Relaxed structures from a DFT study of HBr adsorbed on hydroxylated monoclinic HfO2(-111), with 2.3 terminal OH and 2.3 bridging OH per nm²

They can include metastable forms and reference structures, such as a clean host or a free molecule. Learned potentials proposed many of the starting structures, and made any amorphous part.

A slab (BrH13Hf36O78), relaxed in r2SCAN+rVV10 with the first 45 atoms held:
128
Lattice="11.8704 0 0 -4.9449 11.0328 0 0 0 28" pbc="T T F"
H 5.751 0.775 5.004
H 0.148 4.439 5
H 6.411 8.122 5.001
O 6.536 0.742 5.556
O 0.933 4.409 5.553
O 7.196 8.091 5.554
H 7.313 2.317 5.789
H 1.708 5.995 5.787
H -3.897 9.674 5.787
O 7.827 3.063 6.194
O 2.221 6.74 6.193
O -3.384 10.418 6.194
O 10.59 0.437 6.717
O 4.985 4.115 6.717
O -0.62 7.793 6.717
O 4.18 0.523 6.891
O -1.425 4.201 6.891
O 4.84 7.878 6.891
O 1.743 1.992 7.309
Hf 9.5 2.307 7.263
O 8.008 5.67 7.308
Hf 3.895 5.984 7.263
O 2.403 9.348 7.307
Hf -1.71 9.662 7.263
Hf 6.26 0.164 7.485
O 8.253 0.694 7.528
Hf 3.756 2.563 7.468
Hf 0.655 3.841 7.484
O 2.648 4.372 7.528
Hf -1.849 6.241 7.467
Hf 6.92 7.519 7.484
O -2.957 8.05 7.527
Hf 4.416 9.918 7.467
Hf 0.508 0.409 7.787
Hf 6.774 4.087 7.787
Hf 1.168 7.764 7.787
O 5.817 2.115 8.188
O 0.213 5.793 8.187
O 6.478 9.47 8.187
O -0.555 2.245 8.378
O 5.71 5.923 8.378
O 0.104 9.6 8.378
O 8.502 3.201 8.729
O 2.897 6.879 8.728
O -2.708 10.556 8.728
O 3.7 2.768 9.434
O -1.904 6.453 9.438
O 4.361 10.122 9.435
O 6.613 0.149 9.785
O 1.005 3.831 9.787
O 7.279 7.503 9.793
O 0.204 0.298 9.939
O 6.471 3.975 9.94
O 0.864 7.655 9.94
Hf 5.492 1.978 10.297
Hf -0.121 5.661 10.307
Hf 6.153 9.33 10.297
Hf -0.269 2.281 10.545
Hf 6.003 5.955 10.548
Hf 0.391 9.633 10.543
O 4.221 0.416 10.613
O -1.384 4.091 10.615
O 4.888 7.766 10.614
O 9.625 1.68 10.677
O 4.024 5.357 10.676
Hf 2.91 7.167 10.747
O -1.582 9.04 10.694
Hf -2.704 10.855 10.748
Hf 8.51 3.493 10.756
Hf 8.363 0.12 10.984
Hf 2.754 3.796 10.982
Hf -2.841 7.468 11.005
O 1.762 1.803 11.347
O 2.439 9.144 11.346
O 8.035 5.468 11.36
O 7.234 1.946 11.51
O 1.634 5.629 11.503
O -3.972 9.305 11.51
O 4.551 3.003 11.851
O -1.063 6.669 11.873
O 5.209 10.359 11.851
O -0.285 2.546 12.578
O 5.987 6.211 12.58
O 0.418 9.935 12.566
O 8.799 3.516 12.924
O 3.215 7.206 12.913
O -2.424 10.912 12.908
O 2.421 3.663 13.077
O -3.19 7.324 13.102
O 3.085 11.009 13.084
Hf 1.457 1.696 13.509
Hf 7.736 5.352 13.517
Hf 2.147 9.027 13.48
O 5.598 1.387 13.756
Hf 7.588 1.916 13.816
Hf 4.494 3.217 13.813
O -0.011 5.074 13.767
Hf 1.984 5.604 13.797
O 6.249 8.75 13.755
Hf -3.625 9.288 13.798
Hf 5.151 10.567 13.816
Hf -1.12 6.89 13.863
O 0.913 7.459 13.932
O 0.236 0.099 14.004
Hf -1.265 3.472 14.047
O 6.509 3.762 14.024
Hf 5.011 7.141 14.043
Hf -0.627 10.843 13.992
O -1.547 8.96 14.306
O 9.658 1.567 14.417
O 4.063 5.245 14.397
O 3.257 1.675 14.565
O -2.353 5.319 14.582
O 3.911 9.018 14.58
O 0.414 2.715 15.102
O 6.686 6.39 15.104
O 1.002 9.997 15.154
H 0.933 3.465 15.502
H 7.209 7.137 15.5
H 1.529 10.742 15.562
O 7.295 1.244 15.724
O 1.724 4.99 15.715
O -3.856 8.678 15.719
H 0.332 8.752 16.167
H 8.076 1.211 16.282
H 2.507 4.958 16.269
H -3.066 8.605 16.264
Br -0.342 7.631 16.871

A slab (BrH13Hf36O78), relaxed in r2SCAN+rVV10 with the first 45 atoms held:
128
Lattice="11.8704 0 0 -4.9449 11.0328 0 0 0 28" pbc="T T F"
H 5.751 0.775 5.004
H 0.148 4.439 5
H 6.411 8.122 5.001
O 6.536 0.742 5.556
O 0.933 4.409 5.553
O 7.196 8.091 5.554
H 7.313 2.317 5.789
H 1.708 5.995 5.787
H -3.897 9.674 5.787
O 7.827 3.063 6.194
O 2.221 6.74 6.193
O -3.384 10.418 6.194
O 10.59 0.437 6.717
O 4.985 4.115 6.717
O -0.62 7.793 6.717
O 4.18 0.523 6.891
O -1.425 4.201 6.891
O 4.84 7.878 6.891
O 1.743 1.992 7.309
Hf 9.5 2.307 7.263
O 8.008 5.67 7.308
Hf 3.895 5.984 7.263
O 2.403 9.348 7.307
Hf -1.71 9.662 7.263
Hf 6.26 0.164 7.485
O 8.253 0.694 7.528
Hf 3.756 2.563 7.468
Hf 0.655 3.841 7.484
O 2.648 4.372 7.528
Hf -1.849 6.241 7.467
Hf 6.92 7.519 7.484
O -2.957 8.05 7.527
Hf 4.416 9.918 7.467
Hf 0.508 0.409 7.787
Hf 6.774 4.087 7.787
Hf 1.168 7.764 7.787
O 5.817 2.115 8.188
O 0.213 5.793 8.187
O 6.478 9.47 8.187
O -0.555 2.245 8.378
O 5.71 5.923 8.378
O 0.104 9.6 8.378
O 8.502 3.201 8.729
O 2.897 6.879 8.728
O -2.708 10.556 8.728
O 3.7 2.775 9.439
O -1.904 6.444 9.435
O 4.36 10.122 9.434
O 6.61 0.153 9.786
O 1.014 3.825 9.793
O 7.274 7.504 9.785
O 0.206 0.297 9.94
O 6.469 3.977 9.94
O 0.864 7.653 9.939
Hf 5.483 1.984 10.308
Hf -0.112 5.652 10.297
Hf 6.152 9.332 10.296
Hf -0.262 2.277 10.548
Hf 5.996 5.955 10.542
Hf 0.391 9.637 10.545
O 4.221 0.413 10.615
O -1.377 4.088 10.614
O 4.88 7.771 10.613
O 9.63 1.679 10.676
Hf 8.516 3.488 10.747
O 4.023 5.363 10.694
Hf 2.901 7.177 10.748
O -1.585 9.035 10.677
Hf -2.701 10.848 10.756
Hf 8.359 0.119 10.982
Hf 2.764 3.791 11.006
Hf -2.848 7.475 10.984
O 8.044 5.466 11.345
O 2.421 9.159 11.346
O 1.77 1.79 11.36
O 7.239 1.95 11.502
O 1.633 5.627 11.51
O -3.977 9.301 11.511
O 4.541 2.991 11.873
O -1.056 6.681 11.851
O 5.211 10.358 11.851
O -0.278 2.532 12.581
O 6.026 6.259 12.566
O 0.374 9.9 12.578
O 8.821 3.528 12.913
O 3.179 7.236 12.906
O -2.412 10.87 12.923
O 2.414 3.646 13.102
O -3.181 7.33 13.083
O 3.081 11.018 13.076
Hf 1.471 1.673 13.518
Hf 7.754 5.348 13.477
Hf 2.116 9.051 13.509
O 5.594 1.396 13.767
Hf 7.589 1.926 13.797
O -0.016 5.072 13.758
Hf 1.98 5.61 13.797
Hf -1.115 6.889 13.817
O 6.257 8.741 13.757
Hf -3.623 9.269 13.816
Hf 5.154 10.572 13.813
Hf 4.486 3.212 13.864
O 6.518 3.781 13.925
O 0.245 0.083 14.027
Hf -1.254 3.463 14.044
Hf 4.975 7.166 13.989
O 0.896 7.454 14.005
Hf -0.606 10.827 14.048
O 4.058 5.283 14.298
O 9.669 1.567 14.397
O -1.554 8.922 14.418
O 3.252 1.641 14.583
O -2.355 5.341 14.579
O 3.917 9.031 14.564
O 0.421 2.71 15.105
O 1.073 10.069 15.102
O 6.601 6.313 15.157
H 0.947 3.455 15.501
H 1.593 10.817 15.503
H 7.129 7.059 15.565
O 7.328 1.314 15.715
O 1.757 4.995 15.717
O 7.951 8.58 15.72
H 5.959 5.121 16.135
H 8.109 1.286 16.274
H 2.55 4.921 16.258
H -3.14 8.544 16.281
Br 5.287 3.993 16.862

A slab (BrH13Hf36O78), relaxed in r2SCAN+rVV10 with the first 45 atoms held:
128
Lattice="11.8704 0 0 -4.9449 11.0328 0 0 0 28" pbc="T T F"
H 5.751 0.775 5.004
H 0.148 4.439 5
H 6.411 8.122 5.001
O 6.536 0.742 5.556
O 0.933 4.409 5.553
O 7.196 8.091 5.554
H 7.313 2.317 5.789
H 1.708 5.995 5.787
H -3.897 9.674 5.787
O 7.827 3.063 6.194
O 2.221 6.74 6.193
O -3.384 10.418 6.194
O 10.59 0.437 6.717
O 4.985 4.115 6.717
O -0.62 7.793 6.717
O 4.18 0.523 6.891
O -1.425 4.201 6.891
O 4.84 7.878 6.891
O 1.743 1.992 7.309
Hf 9.5 2.307 7.263
O 8.008 5.67 7.308
Hf 3.895 5.984 7.263
O 2.403 9.348 7.307
Hf -1.71 9.662 7.263
Hf 6.26 0.164 7.485
O 8.253 0.694 7.528
Hf 3.756 2.563 7.468
Hf 0.655 3.841 7.484
O 2.648 4.372 7.528
Hf -1.849 6.241 7.467
Hf 6.92 7.519 7.484
O -2.957 8.05 7.527
Hf 4.416 9.918 7.467
Hf 0.508 0.409 7.787
Hf 6.774 4.087 7.787
Hf 1.168 7.764 7.787
O 5.817 2.115 8.188
O 0.213 5.793 8.187
O 6.478 9.47 8.187
O -0.555 2.245 8.378
O 5.71 5.923 8.378
O 0.104 9.6 8.378
O 8.502 3.201 8.729
O 2.897 6.879 8.728
O -2.708 10.556 8.728
O 3.683 2.733 9.433
O -1.911 6.446 9.431
O 4.368 10.12 9.434
O 6.609 0.144 9.784
O 0.997 3.814 9.782
O 7.28 7.522 9.804
O 0.204 0.298 9.93
O 6.468 3.97 9.936
O 0.86 7.655 9.935
Hf 5.486 1.975 10.298
Hf -0.12 5.648 10.289
Hf 6.158 9.343 10.303
Hf -0.279 2.269 10.542
Hf 6.001 5.954 10.543
O -1.389 4.083 10.63
O 4.024 5.353 10.649
O 4.896 7.768 10.622
Hf 0.399 9.624 10.567
O 4.236 0.406 10.652
O 9.609 1.678 10.668
Hf 2.911 7.167 10.74
O -1.579 9.046 10.697
Hf 8.499 3.484 10.757
Hf -2.68 10.866 10.755
Hf 8.351 0.112 10.983
Hf 2.755 3.8 10.964
Hf -2.847 7.48 10.993
O 8.034 5.463 11.341
O 2.454 9.143 11.324
O 1.743 1.782 11.367
O 7.206 1.932 11.524
O 1.632 5.633 11.475
O -3.938 9.356 11.53
O 4.559 3.02 11.84
O -1.066 6.672 11.825
O 5.206 10.372 11.842
O -0.314 2.497 12.584
O 5.967 6.167 12.574
O 0.411 9.818 12.611
O 8.751 3.5 12.922
O 3.215 7.178 12.902
O 2.416 3.67 13.023
O -3.219 7.307 13.067
O -2.341 11.017 13.1
O 3.06 10.994 13.076
Hf 1.395 1.725 13.524
Hf 7.729 5.354 13.496
Hf 2.171 8.983 13.479
O -0.022 5.016 13.685
O 6.277 8.741 13.69
Hf 7.529 1.884 13.827
Hf 4.507 3.301 13.803
Hf 1.967 5.588 13.796
Hf -1.115 6.834 13.784
Hf -3.604 9.292 13.823
Hf 5.152 10.562 13.803
O 5.43 1.392 13.885
O 0.224 0.101 13.997
Hf -1.316 3.46 14.037
O 6.495 3.759 14.018
Hf 5.023 7.154 14.032
O 0.905 7.404 13.977
Hf -0.538 10.648 14.18
O -1.542 8.803 14.274
O 9.613 1.555 14.388
O 4.042 5.268 14.418
O -2.355 5.308 14.566
O 3.963 8.995 14.556
O 3.043 2.175 14.847
O 0.317 2.717 15.12
O 6.686 6.385 15.086
O 1.239 9.959 15.082
H 0.853 3.461 15.51
H 7.21 7.121 15.504
H 1.689 10.702 15.557
O 7.304 1.297 15.746
H 3.171 1.652 15.673
O 1.647 4.986 15.703
O 7.95 8.674 15.711
H 8.093 1.286 16.295
H 2.412 4.927 16.28
H -3.215 8.818 16.352
Br -1.434 10.879 16.722

A slab (BrH13Hf36O78), relaxed in r2SCAN+rVV10 with the first 45 atoms held:
128
Lattice="11.8704 0 0 -4.9449 11.0328 0 0 0 28" pbc="T T F"
H 5.751 0.775 5.004
H 0.148 4.439 5
H 6.411 8.122 5.001
O 6.536 0.742 5.556
O 0.933 4.409 5.553
O 7.196 8.091 5.554
H 7.313 2.317 5.789
H 1.708 5.995 5.787
H -3.897 9.674 5.787
O 7.827 3.063 6.194
O 2.221 6.74 6.193
O -3.384 10.418 6.194
O 10.59 0.437 6.717
O 4.985 4.115 6.717
O -0.62 7.793 6.717
O 4.18 0.523 6.891
O -1.425 4.201 6.891
O 4.84 7.878 6.891
O 1.743 1.992 7.309
Hf 9.5 2.307 7.263
O 8.008 5.67 7.308
Hf 3.895 5.984 7.263
O 2.403 9.348 7.307
Hf -1.71 9.662 7.263
Hf 6.26 0.164 7.485
O 8.253 0.694 7.528
Hf 3.756 2.563 7.468
Hf 0.655 3.841 7.484
O 2.648 4.372 7.528
Hf -1.849 6.241 7.467
Hf 6.92 7.519 7.484
O -2.957 8.05 7.527
Hf 4.416 9.918 7.467
Hf 0.508 0.409 7.787
Hf 6.774 4.087 7.787
Hf 1.168 7.764 7.787
O 5.817 2.115 8.188
O 0.213 5.793 8.187
O 6.478 9.47 8.187
O -0.555 2.245 8.378
O 5.71 5.923 8.378
O 0.104 9.6 8.378
O 8.502 3.201 8.729
O 2.897 6.879 8.728
O -2.708 10.556 8.728
O 3.701 2.767 9.435
O -1.905 6.445 9.433
O 4.361 10.13 9.438
O 6.619 0.148 9.792
O 1.009 3.827 9.785
O 7.27 7.508 9.786
O 0.204 0.3 9.94
O 6.469 3.976 9.939
O 0.866 7.653 9.939
Hf 5.493 1.975 10.298
Hf -0.113 5.655 10.296
Hf 6.144 9.338 10.307
Hf -0.268 2.278 10.543
Hf 5.997 5.959 10.545
Hf 0.398 9.633 10.548
O 4.228 0.412 10.614
O -1.384 4.094 10.613
O 4.881 7.768 10.614
O 9.628 1.685 10.693
Hf 8.507 3.5 10.748
O 4.02 5.358 10.677
O -1.581 9.035 10.676
Hf -2.695 10.845 10.747
Hf 2.905 7.171 10.755
Hf 8.369 0.113 11.004
Hf 2.757 3.798 10.985
Hf -2.851 7.474 10.982
O 1.778 1.79 11.346
O 8.028 5.481 11.347
O 2.43 9.146 11.359
O 7.238 1.95 11.51
O 1.629 5.624 11.509
O -3.971 9.306 11.502
O 4.549 3.004 11.851
O -1.054 6.681 11.85
O 5.202 10.347 11.872
O -0.243 2.579 12.566
O 5.981 6.223 12.578
O 0.382 9.889 12.58
O 8.787 3.556 12.908
O 3.194 7.194 12.923
O -2.39 10.884 12.913
O 2.425 3.655 13.084
O -3.183 7.341 13.076
O 3.076 11.002 13.101
Hf 1.487 1.673 13.481
Hf 7.724 5.373 13.509
Hf 2.131 9.03 13.517
O 5.59 1.395 13.755
Hf 7.586 1.933 13.798
Hf 4.492 3.212 13.816
O -0.007 5.065 13.755
Hf 1.984 5.594 13.816
Hf -1.11 6.895 13.812
O 6.255 8.752 13.766
Hf -3.621 9.282 13.797
O 0.253 0.104 13.935
Hf 5.146 10.567 13.862
Hf -1.285 3.488 13.994
O 6.502 3.777 14.004
Hf 5.001 7.149 14.047
O 0.904 7.441 14.023
Hf -0.594 10.82 14.043
O 9.664 1.604 14.309
O 4.053 5.245 14.416
O -1.541 8.923 14.397
O 3.252 1.664 14.579
O -2.347 5.353 14.565
O 3.912 8.998 14.582
O 6.68 6.393 15.102
O 1.081 10.068 15.104
O 0.345 2.644 15.151
H 7.2 7.142 15.501
H 1.605 10.814 15.501
H 0.871 3.389 15.559
O 7.353 1.323 15.719
O 1.691 4.925 15.723
O -3.88 8.667 15.715
H -0.335 1.384 16.176
H 8.143 1.251 16.264
H 2.472 4.893 16.281
H -3.096 8.634 16.269
Br 10.863 0.267 16.88

A slab (BrH13Hf36O78), relaxed in r2SCAN+rVV10 with the first 45 atoms held:
128
Lattice="11.8704 0 0 -4.9449 11.0328 0 0 0 28" pbc="T T F"
H 5.751 0.775 5.004
H 0.148 4.439 5
H 6.411 8.122 5.001
O 6.536 0.742 5.556
O 0.933 4.409 5.553
O 7.196 8.091 5.554
H 7.313 2.317 5.789
H 1.708 5.995 5.787
H -3.897 9.674 5.787
O 7.827 3.063 6.194
O 2.221 6.74 6.193
O -3.384 10.418 6.194
O 10.59 0.437 6.717
O 4.985 4.115 6.717
O -0.62 7.793 6.717
O 4.18 0.523 6.891
O -1.425 4.201 6.891
O 4.84 7.878 6.891
O 1.743 1.992 7.309
Hf 9.5 2.307 7.263
O 8.008 5.67 7.308
Hf 3.895 5.984 7.263
O 2.403 9.348 7.307
Hf -1.71 9.662 7.263
Hf 6.26 0.164 7.485
O 8.253 0.694 7.528
Hf 3.756 2.563 7.468
Hf 0.655 3.841 7.484
O 2.648 4.372 7.528
Hf -1.849 6.241 7.467
Hf 6.92 7.519 7.484
O -2.957 8.05 7.527
Hf 4.416 9.918 7.467
Hf 0.508 0.409 7.787
Hf 6.774 4.087 7.787
Hf 1.168 7.764 7.787
O 5.817 2.115 8.188
O 0.213 5.793 8.187
O 6.478 9.47 8.187
O -0.555 2.245 8.378
O 5.71 5.923 8.378
O 0.104 9.6 8.378
O 8.502 3.201 8.729
O 2.897 6.879 8.728
O -2.708 10.556 8.728
O 3.699 2.777 9.432
O -1.901 6.461 9.444
O 4.367 10.126 9.433
O 6.616 0.15 9.775
O 1.007 3.846 9.798
O 7.287 7.5 9.806
O 0.206 0.297 9.941
O 6.466 3.979 9.938
O 0.868 7.652 9.948
Hf 5.492 1.974 10.291
Hf -0.14 5.671 10.325
Hf 6.166 9.33 10.297
Hf -0.269 2.287 10.539
Hf 6 5.96 10.549
Hf 0.395 9.636 10.543
O 4.217 0.415 10.585
O -1.393 4.085 10.589
O 4.886 7.772 10.595
O 9.632 1.681 10.685
O 4.012 5.363 10.679
Hf 2.915 7.188 10.741
O -1.572 9.028 10.713
Hf -2.697 10.844 10.749
Hf 8.505 3.49 10.754
Hf 8.364 0.122 10.978
Hf 2.756 3.793 10.977
Hf -2.823 7.453 11.039
O 1.767 1.801 11.334
O 2.44 9.162 11.342
O 8.023 5.464 11.368
O 7.227 1.944 11.493
O 1.635 5.638 11.541
O -3.966 9.301 11.52
O 4.536 2.997 11.847
O 5.217 10.357 11.847
O -1.081 6.594 11.917
O -0.246 2.612 12.569
O 5.96 6.221 12.582
O 0.418 9.983 12.551
O 8.802 3.481 12.904
O 3.235 7.226 12.899
O -2.421 10.927 12.905
O 8.052 0.004 13.08
O 2.406 3.663 13.092
O -3.194 7.326 13.133
Hf 1.487 1.69 13.481
Hf 7.728 5.351 13.507
Hf 2.129 9.065 13.492
Hf 2.002 5.658 13.698
O 5.602 1.413 13.755
Hf 7.591 1.93 13.817
Hf 4.492 3.213 13.809
O 0.888 7.485 13.813
O 6.249 8.753 13.758
Hf -3.613 9.291 13.808
Hf 5.154 10.569 13.808
O 0.245 0.104 14.024
Hf -1.268 3.477 14.043
O 6.498 3.778 14.007
O 0.078 5.061 13.979
Hf -1.126 6.906 13.983
Hf -0.598 10.843 14.024
Hf 5.011 7.162 14.054
O -1.545 8.978 14.301
O 9.683 1.579 14.441
O 3.995 5.222 14.408
O 9.499 5.258 14.512
O 3.261 1.671 14.572
O 3.919 9.033 14.569
O 0.377 2.615 15.138
O 6.674 6.389 15.105
O 1.073 10.066 15.08
H 7.202 7.132 15.503
H 1.587 10.798 15.51
O 7.31 1.334 15.738
H 0.135 1.895 15.731
O -3.851 8.68 15.723
O 2.022 6.133 15.875
H 8.086 1.306 16.303
H 1.155 6.411 16.294
H -3.058 8.523 16.252
H 2.523 5.585 16.488
Br -0.828 6.964 16.728

A slab (BrH13Hf36O78), relaxed in r2SCAN+rVV10 with the first 45 atoms held:
128
Lattice="11.8704 0 0 -4.9449 11.0328 0 0 0 28" pbc="T T F"
H 5.751 0.775 5.004
H 0.148 4.439 5
H 6.411 8.122 5.001
O 6.536 0.742 5.556
O 0.933 4.409 5.553
O 7.196 8.091 5.554
H 7.313 2.317 5.789
H 1.708 5.995 5.787
H -3.897 9.674 5.787
O 7.827 3.063 6.194
O 2.221 6.74 6.193
O -3.384 10.418 6.194
O 10.59 0.437 6.717
O 4.985 4.115 6.717
O -0.62 7.793 6.717
O 4.18 0.523 6.891
O -1.425 4.201 6.891
O 4.84 7.878 6.891
O 1.743 1.992 7.309
Hf 9.5 2.307 7.263
O 8.008 5.67 7.308
Hf 3.895 5.984 7.263
O 2.403 9.348 7.307
Hf -1.71 9.662 7.263
Hf 6.26 0.164 7.485
O 8.253 0.694 7.528
Hf 3.756 2.563 7.468
Hf 0.655 3.841 7.484
O 2.648 4.372 7.528
Hf -1.849 6.241 7.467
Hf 6.92 7.519 7.484
O -2.957 8.05 7.527
Hf 4.416 9.918 7.467
Hf 0.508 0.409 7.787
Hf 6.774 4.087 7.787
Hf 1.168 7.764 7.787
O 5.817 2.115 8.188
O 0.213 5.793 8.187
O 6.478 9.47 8.187
O -0.555 2.245 8.378
O 5.71 5.923 8.378
O 0.104 9.6 8.378
O 8.502 3.201 8.729
O 2.897 6.879 8.728
O -2.708 10.556 8.728
O 3.698 2.77 9.432
O -1.904 6.455 9.445
O 4.365 10.123 9.432
O 6.614 0.148 9.776
O 1.005 3.843 9.799
O 7.286 7.502 9.804
O 0.206 0.296 9.942
O 6.466 3.978 9.938
O 0.867 7.652 9.946
Hf 5.492 1.973 10.292
Hf -0.142 5.673 10.326
Hf 6.165 9.331 10.298
Hf -0.269 2.283 10.544
Hf 6.001 5.959 10.544
Hf 0.393 9.634 10.545
O 4.22 0.414 10.597
O -1.39 4.087 10.608
O 4.887 7.772 10.596
O 9.629 1.68 10.679
O 4.011 5.362 10.674
Hf 2.916 7.189 10.738
O -1.576 9.031 10.7
Hf 8.505 3.49 10.754
Hf -2.697 10.845 10.751
Hf 8.363 0.119 10.978
Hf 2.758 3.788 10.973
Hf -2.823 7.457 11.038
O 1.767 1.798 11.342
O 2.434 9.16 11.343
O 8.024 5.467 11.365
O 7.226 1.942 11.493
O 1.634 5.636 11.537
O -3.964 9.3 11.52
O 4.541 3.002 11.847
O 5.21 10.355 11.847
O -1.066 6.629 11.914
O -0.264 2.573 12.578
O 5.955 6.208 12.577
O 0.404 9.947 12.562
O 8.787 3.487 12.902
O 3.227 7.223 12.888
O -2.41 10.916 12.911
O 2.416 3.663 13.086
O -3.192 7.323 13.132
O 3.094 11.028 13.079
Hf 1.474 1.677 13.493
Hf 7.723 5.349 13.505
Hf 2.13 9.06 13.498
O 5.588 1.413 13.745
Hf 1.992 5.646 13.68
Hf 7.584 1.928 13.808
Hf 4.487 3.214 13.809
O 6.25 8.752 13.751
Hf -3.615 9.287 13.809
Hf 5.153 10.573 13.81
O 0.04 5.067 13.899
O 0.922 7.463 13.908
O 0.239 0.098 13.986
Hf -1.277 3.466 14.043
O 6.488 3.779 14.011
Hf -1.127 6.897 13.987
Hf 5.012 7.163 14.041
Hf -0.601 10.835 14.031
O -1.546 8.97 14.328
O 9.669 1.574 14.412
O 3.974 5.264 14.436
O 9.493 5.254 14.517
O 3.253 1.682 14.579
O 3.916 9.023 14.572
O 0.396 2.644 15.123
O 6.667 6.389 15.098
O 1.079 10.075 15.082
H 7.196 7.133 15.498
H 1.592 10.813 15.506
H 0.908 3.278 15.64
O 7.305 1.339 15.731
O -3.866 8.664 15.72
O 1.763 5.33 15.901
H 8.081 1.313 16.297
H 0.974 5.805 16.309
H -3.081 8.534 16.265
H 2.547 5.478 16.441
Br -0.769 6.878 16.732

A slab (BrH13Hf36O78), relaxed in r2SCAN+rVV10 with the first 45 atoms held:
128
Lattice="11.8704 0 0 -4.9449 11.0328 0 0 0 28" pbc="T T F"
H 5.751 0.775 5.004
H 0.148 4.439 5
H 6.411 8.122 5.001
O 6.536 0.742 5.556
O 0.933 4.409 5.553
O 7.196 8.091 5.554
H 7.313 2.317 5.789
H 1.708 5.995 5.787
H -3.897 9.674 5.787
O 7.827 3.063 6.194
O 2.221 6.74 6.193
O -3.384 10.418 6.194
O 10.59 0.437 6.717
O 4.985 4.115 6.717
O -0.62 7.793 6.717
O 4.18 0.523 6.891
O -1.425 4.201 6.891
O 4.84 7.878 6.891
O 1.743 1.992 7.309
Hf 9.5 2.307 7.263
O 8.008 5.67 7.308
Hf 3.895 5.984 7.263
O 2.403 9.348 7.307
Hf -1.71 9.662 7.263
Hf 6.26 0.164 7.485
O 8.253 0.694 7.528
Hf 3.756 2.563 7.468
Hf 0.655 3.841 7.484
O 2.648 4.372 7.528
Hf -1.849 6.241 7.467
Hf 6.92 7.519 7.484
O -2.957 8.05 7.527
Hf 4.416 9.918 7.467
Hf 0.508 0.409 7.787
Hf 6.774 4.087 7.787
Hf 1.168 7.764 7.787
O 5.817 2.115 8.188
O 0.213 5.793 8.187
O 6.478 9.47 8.187
O -0.555 2.245 8.378
O 5.71 5.923 8.378
O 0.104 9.6 8.378
O 8.502 3.201 8.729
O 2.897 6.879 8.728
O -2.708 10.556 8.728
O 3.704 2.771 9.433
O -1.906 6.452 9.434
O 4.362 10.129 9.44
O 6.623 0.146 9.796
O 1.008 3.829 9.779
O 7.275 7.518 9.799
O 0.207 0.295 9.945
O 6.47 3.974 9.941
O 0.862 7.655 9.94
Hf 5.499 1.975 10.297
Hf -0.115 5.653 10.293
Hf 6.135 9.344 10.315
Hf -0.267 2.279 10.543
Hf 5.997 5.96 10.545
Hf 0.395 9.636 10.548
O 4.224 0.415 10.595
O -1.386 4.091 10.598
O 4.879 7.764 10.603
O 9.632 1.676 10.697
O 4.024 5.359 10.682
O -1.59 9.038 10.685
Hf -2.691 10.86 10.743
Hf 8.511 3.49 10.751
Hf 2.903 7.17 10.754
Hf 8.38 0.102 11.017
Hf 2.756 3.799 10.979
Hf -2.849 7.467 10.987
O 1.774 1.803 11.339
O 8.03 5.474 11.346
O 2.427 9.144 11.362
O 7.242 1.942 11.516
O 1.625 5.625 11.499
O -3.971 9.311 11.545
O 4.548 2.999 11.847
O -1.07 6.67 11.852
O 5.2 10.309 11.886
O -0.256 2.589 12.56
O 5.996 6.248 12.579
O 0.386 9.918 12.573
O 8.797 3.547 12.907
O 3.195 7.182 12.912
O -2.385 10.909 12.899
O 2.429 3.668 13.078
O -3.208 7.334 13.097
O 3.09 11.006 13.12
Hf 1.476 1.7 13.49
Hf 7.737 5.356 13.5
Hf 2.122 9.028 13.511
Hf -3.604 9.32 13.724
O 5.593 1.397 13.753
Hf 7.589 1.933 13.804
Hf 4.492 3.214 13.81
O -0.008 5.078 13.754
Hf 1.982 5.603 13.811
Hf -1.12 6.892 13.813
O 0.253 0.112 13.884
O 6.295 8.752 13.887
Hf 5.131 10.566 13.919
Hf -1.267 3.487 14.017
O 6.504 3.77 13.988
Hf 4.996 7.141 14.047
O 0.894 7.451 14.002
Hf -0.595 10.833 14.047
O -1.569 8.92 14.311
O 9.664 1.617 14.367
O 4.06 5.249 14.41
O 3.258 1.672 14.571
O -2.352 5.345 14.571
O 3.9 8.96 14.562
O 0.383 2.68 15.111
O 6.651 6.311 15.118
O 1.067 10.061 15.099
H 0.903 3.421 15.52
H 1.589 10.808 15.501
O 7.331 1.299 15.719
O 1.701 4.982 15.727
H 7.156 6.929 15.677
H 10.91 0.641 16.195
O 5.544 10.802 16.155
H 8.115 1.194 16.264
H 2.48 4.946 16.287
Br -3.734 9.027 16.459
H 6.243 10.173 16.462
